Relaxed point defects in Sc4HfN4 (R-3m)

Each is one defect in a periodic cell, named by the atoms that it adds and removes. Nearby atoms may have rearranged, and its site needn't be the most stable one. Unless it was free, the lattice is the bulk crystal's, which may come from another functional.

One N vacancy (Hf9N35Sc36), relaxed in r2SCAN:
80
Lattice="-3.2001 3.6952 13.124 -8.0003 -4.619 13.124 -1.6001 -0.9238 26.2481" pbc="T T T"
Sc -4.801 -2.772 8.034
Sc -3.209 0.006 8.02
N -3.196 -1.845 9.187
N -1.603 0.925 9.195
Sc -6.405 -3.698 10.519
Sc -1.655 -0.956 10.48
Sc -4.801 -0.917 10.52
Sc -3.187 1.839 10.517
N -4.8 -2.771 11.866
N -3.197 -0.002 11.861
Hf -7.993 -4.615 13.116
Hf -3.195 -1.845 13.119
Hf -4.799 0.914 13.115
Hf -1.643 0.948 13.172
N -6.4 -3.695 14.388
N -4.801 -0.925 14.389
N -1.608 -0.928 14.392
N -3.192 1.845 14.394
Sc -4.799 -2.771 15.723
Sc -3.196 -0.008 15.731
N -8.002 -4.62 17.069
N -6.401 -1.847 17.067
N -3.199 -1.847 17.066
N -4.801 0.926 17.066
Sc -6.398 -3.694 18.218
Sc -4.799 -0.928 18.216
Sc -1.599 -0.923 18.217
Sc -3.201 1.848 18.212
Sc -9.609 -1.844 21.145
Sc -6.391 -1.844 21.146
Sc -4.799 0.913 21.144
Sc -8.001 -4.619 21.175
Sc -3.2 -1.848 21.153
N -6.399 -3.695 22.322
N -8.001 -0.929 22.314
N -4.799 -0.924 22.315
N -1.602 -0.925 22.314
N -3.2 1.844 22.319
Sc -4.812 -2.778 23.642
Sc -8 -2.711 23.606
Sc -6.395 -0.004 23.644
Sc -3.201 0.016 23.641
N -9.597 -1.851 24.985
N -6.403 -1.851 24.984
N -3.2 -1.848 24.986
N -4.8 0.927 24.985
Hf -7.999 -0.93 26.244
Hf -4.808 -0.917 26.239
Hf -6.355 -3.669 26.298
Hf -3.2 1.798 26.296
N -8 -2.761 27.518
N -4.807 -2.775 27.52
N -6.402 0 27.513
N -3.198 0.008 27.518
Sc -8 -4.619 28.847
Sc -3.2 -1.848 28.836
Sc -9.592 -1.848 28.855
Sc -6.41 -1.846 28.855
Sc -4.805 0.931 28.855
N -9.602 -3.694 30.184
N -6.399 -3.694 30.183
N -8.001 -0.925 30.191
N -4.799 -0.926 30.19
Sc -8 -2.772 31.341
Sc -4.801 -2.772 31.333
Sc -6.403 0.003 31.341
Sc -3.2 -0.001 31.336
Sc -9.601 -3.705 34.269
Sc -7.992 -0.918 34.27
N -8.005 -2.769 35.438
N -6.4 0.001 35.439
Sc -9.548 -1.877 36.73
N -9.601 -3.691 38.109
N -8.004 -0.925 38.109
Hf -8.005 -2.767 39.368
N -9.591 -1.853 40.642
Sc -9.596 -3.688 41.979
Sc -8.004 -0.933 41.979
N -11.2 -2.773 43.308
Sc -9.601 -1.847 44.465
